Relaxed surfaces of EuHfF7 (P21/m)

Miller indices refer to the conventional cell with roughly a = 6.2 Å, b = 5.8 Å, c = 8.3 Å, beta = 102.7°. A slab's termination, or an adsorbate's site, needn't be the most stable one. Unless it was free, the lattice is the bulk crystal's, which may come from another functional.

A (001) slab (4 Eu, 28 F and 4 Hf atoms, net moment 24 μB), relaxed in r2SCAN+rVV10:
36
Lattice="5.8629 0 0 0 6.0674 0 0 0 31.9233" pbc="T T F"
F 1.466 2.461 7.66
F 0 0.87 9.487
F 2.931 0.87 9.487
Hf 1.466 2.278 9.549
F 0.06 3.752 9.732
F 2.872 3.752 9.732
Eu 4.397 5.347 10.422
F 1.466 2.151 11.601
F 2.956 5.988 11.936
F 5.839 5.988 11.936
F 4.397 3.743 12.161
Eu 1.466 0.599 13.432
F 3.022 2.195 14.011
F 5.772 2.195 14.011
Hf 4.397 3.653 14.164
F 2.934 5.008 14.329
F 5.86 5.008 14.329
F 1.466 0.792 15.786
F 4.397 3.403 16.137
F 0.003 5.254 17.594
F 2.929 5.254 17.594
Hf 1.466 0.542 17.759
F 0.091 2 17.912
F 2.84 2 17.912
Eu 4.397 3.596 18.492
F 1.466 0.452 19.762
F 0.024 4.274 19.987
F 2.907 4.274 19.987
F 4.397 2.045 20.322
Eu 1.466 4.916 21.502
F 2.991 0.443 22.191
F 5.803 0.443 22.191
Hf 4.397 1.917 22.374
F 0 3.325 22.436
F 2.931 3.325 22.436
F 4.397 1.734 24.263

A (110) slab (6 Eu, 42 F and 6 Hf atoms, net moment 36 μB), relaxed in r2SCAN+rVV10 with the first 21 atoms held:
54
Lattice="8.2959 0 0 1.3693 8.3254 0 0 0 28.3139" pbc="T T F"
F 2.909 4.486 11.893
F 0 0 12.076
F 6.756 3.84 12.259
F 7.089 7.964 12.43
F 9.021 4.627 13.679
Eu 1.384 0.385 13.758
F 2.576 2.422 13.799
F 2.909 6.413 13.836
Hf 2.694 4.419 13.886
F 4.68 4.255 14.048
F 8.296 2.064 14.157
F 4.985 8.199 14.266
Hf 6.971 8.035 14.428
F 5.72 1.707 14.515
F 6.756 6.041 14.478
Eu 6.912 3.744 14.555
F 8.94 7.827 14.635
F 2.576 4.49 15.884
F 1.54 0.289 16.055
F 8.296 4.129 16.238
F 6.756 7.969 16.421
F 4.109 8.284 7.749
F 7.381 4.088 8.372
F 2.772 2.355 9.345
F 0.631 0.51 9.51
F 1.146 6.273 9.512
Hf 2.635 0.334 9.625
Eu 2.647 4.646 9.732
F 4.659 0.17 9.76
F 4.945 4.146 9.864
F 3.775 6.666 9.97
F 6.697 1.977 10.245
Hf 6.935 3.985 10.239
Eu 8.242 7.997 10.433
F 0.644 3.789 10.537
F 7.028 5.973 10.52
F 2.543 0.579 11.649
F 5.743 3.686 16.556
F 7.638 0.372 17.85
F 2.599 6.485 17.757
Eu 1.393 4.465 17.904
Hf 1.335 0.144 18.11
F 1.554 2.166 18.053
F 3.333 0.009 18.33
F 5.825 5.834 18.334
F 3.593 4.012 18.486
F 5.438 1.836 18.635
Hf 5.624 3.845 18.639
F 8.461 6.171 18.554
Eu 6.958 7.851 18.676
F 7.632 3.646 18.762
F 2.394 8.312 19.976
F 5.485 4.037 20.517
F 6.993 7.836 20.665
